Relaxed surfaces of Sc2GeN (P63/mmc)

Miller indices refer to the conventional cell with roughly a = 3.2 Å, c = 13.7 Å. A slab's termination, or an adsorbate's site, needn't be the most stable one. Unless it was free, the lattice is the bulk crystal's, which may come from another functional.

A (10-10) slab (6 Ge, 6 N and 12 Sc atoms), relaxed in r2SCAN:
24
Lattice="3.2397 0 0 0 13.4975 0 0 0 24.2521" pbc="T T F"
Ge 1.62 3.374 7.771
Sc 0 1.171 8.45
Sc 0 5.578 8.45
N 1.62 0.056 9.348
N 1.62 6.693 9.348
Ge 0 3.374 10.139
Sc 0 7.952 10.243
Sc 0 12.294 10.243
Ge 1.62 10.123 11.003
Sc 1.62 1.256 11.228
Sc 1.62 5.493 11.228
N 0 0 12.126
N 0 6.749 12.126
Sc 1.62 8.005 13.024
Sc 1.62 12.241 13.024
Ge 1.62 3.374 13.249
Sc 0 1.203 14.009
Sc 0 5.545 14.009
Ge 0 10.123 14.113
N 1.62 6.805 14.904
N 1.62 13.441 14.904
Sc 0 7.919 15.802
Sc 0 12.327 15.802
Ge 1.62 10.123 16.481

A (10-10) slab with O added as an adsorbate (12 Ge, 12 N, 1 O and 24 Sc atoms), relaxed in r2SCAN with the first 32 atoms held:
49
Lattice="6.4793 0 0 0 13.4975 0 0 0 24.2521" pbc="T T F"
Ge 1.62 3.374 6.521
Ge 4.859 3.374 6.521
Sc 0 1.171 7.2
Sc 3.24 1.171 7.2
Sc 0 5.578 7.2
Sc 3.24 5.578 7.2
N 1.62 0.056 8.098
N 4.859 0.056 8.098
N 1.62 6.693 8.098
N 4.859 6.693 8.098
Ge 0 3.374 8.889
Ge 3.24 3.374 8.889
Sc 0 7.952 8.993
Sc 3.24 7.952 8.993
Sc 0 12.294 8.993
Sc 3.24 12.294 8.993
Ge 1.62 10.123 9.753
Ge 4.859 10.123 9.753
Sc 1.62 1.256 9.978
Sc 4.859 1.256 9.978
Sc 1.62 5.493 9.978
Sc 4.859 5.493 9.978
N 0 0 10.876
N 3.24 0 10.876
N 0 6.749 10.876
N 3.24 6.749 10.876
Sc 1.62 8.005 11.774
Sc 4.859 8.005 11.774
Sc 1.62 12.241 11.774
Sc 4.859 12.241 11.774
Ge 1.62 3.374 11.999
Ge 4.859 3.374 11.999
Sc 0.004 1.206 12.759
Sc 3.236 1.206 12.759
Sc 3.257 5.565 12.787
Sc 6.462 5.564 12.787
Ge 3.366 10.096 12.917
Ge 6.353 10.095 12.918
N 1.62 6.759 13.453
N 4.86 6.693 13.634
N 1.62 13.468 13.647
N 4.86 13.472 13.642
Sc 3.25 12.337 14.53
Sc 6.469 12.337 14.53
Sc 0.182 7.745 14.866
Sc 3.058 7.745 14.866
Ge 1.621 10.161 14.896
Ge 4.859 10.084 15.215
O 1.62 7.26 16.04

A (10-10) slab with O added as an adsorbate (12 Ge, 12 N, 1 O and 24 Sc atoms), relaxed in r2SCAN with the first 32 atoms held:
49
Lattice="6.4793 0 0 0 13.4975 0 0 0 24.2521" pbc="T T F"
Ge 1.62 3.374 6.521
Ge 4.859 3.374 6.521
Sc 0 1.171 7.2
Sc 3.24 1.171 7.2
Sc 0 5.578 7.2
Sc 3.24 5.578 7.2
N 1.62 0.056 8.098
N 4.859 0.056 8.098
N 1.62 6.693 8.098
N 4.859 6.693 8.098
Ge 0 3.374 8.889
Ge 3.24 3.374 8.889
Sc 0 7.952 8.993
Sc 3.24 7.952 8.993
Sc 0 12.294 8.993
Sc 3.24 12.294 8.993
Ge 1.62 10.123 9.753
Ge 4.859 10.123 9.753
Sc 1.62 1.256 9.978
Sc 4.859 1.256 9.978
Sc 1.62 5.493 9.978
Sc 4.859 5.493 9.978
N 0 0 10.876
N 3.24 0 10.876
N 0 6.749 10.876
N 3.24 6.749 10.876
Sc 1.62 8.005 11.774
Sc 4.859 8.005 11.774
Sc 1.62 12.241 11.774
Sc 4.859 12.241 11.774
Ge 1.62 3.374 11.999
Ge 4.859 3.374 11.999
Sc 0.002 1.207 12.757
Sc 3.237 1.204 12.76
Sc 3.249 5.557 12.765
Sc 6.471 5.556 12.765
Ge 0.141 10.118 12.883
Ge 3.098 10.118 12.882
N 1.622 6.788 13.585
N 4.86 6.787 13.658
N 1.62 13.461 13.656
N 4.857 13.468 13.654
Sc 3.265 12.345 14.538
Sc 6.452 12.354 14.536
Sc 0.057 7.917 14.602
Sc 3.188 7.922 14.602
Ge 4.872 10.157 15.192
Ge 1.605 10.326 15.324
O 1.622 8.552 15.823

A (10-10) slab (12 Ge, 12 N and 24 Sc atoms), relaxed in r2SCAN with the first 32 atoms held:
48
Lattice="6.4793 0 0 0 13.4975 0 0 0 24.2521" pbc="T T F"
Ge 1.62 3.374 6.521
Ge 4.859 3.374 6.521
Sc 0 1.171 7.2
Sc 3.24 1.171 7.2
Sc 0 5.578 7.2
Sc 3.24 5.578 7.2
N 1.62 0.056 8.098
N 4.859 0.056 8.098
N 1.62 6.693 8.098
N 4.859 6.693 8.098
Ge 0 3.374 8.889
Ge 3.24 3.374 8.889
Sc 0 7.952 8.993
Sc 3.24 7.952 8.993
Sc 0 12.294 8.993
Sc 3.24 12.294 8.993
Ge 1.62 10.123 9.753
Ge 4.859 10.123 9.753
Sc 1.62 1.256 9.978
Sc 4.859 1.256 9.978
Sc 1.62 5.493 9.978
Sc 4.859 5.493 9.978
N 0 0 10.876
N 3.24 0 10.876
N 0 6.749 10.876
N 3.24 6.749 10.876
Sc 1.62 8.005 11.774
Sc 4.859 8.005 11.774
Sc 1.62 12.241 11.774
Sc 4.859 12.241 11.774
Ge 1.62 3.374 11.999
Ge 4.859 3.374 11.999
Sc 0 1.2 12.761
Sc 3.24 1.2 12.76
Sc 0 5.549 12.759
Sc 3.24 5.549 12.759
Ge 3.268 10.123 12.865
Ge 6.452 10.123 12.866
N 1.62 6.805 13.65
N 4.86 6.803 13.655
N 1.62 13.441 13.652
N 4.86 13.445 13.654
Sc 0 7.921 14.55
Sc 3.24 7.92 14.55
Sc 0 12.326 14.55
Sc 3.24 12.326 14.55
Ge 1.621 10.123 15.227
Ge 4.859 10.123 15.236
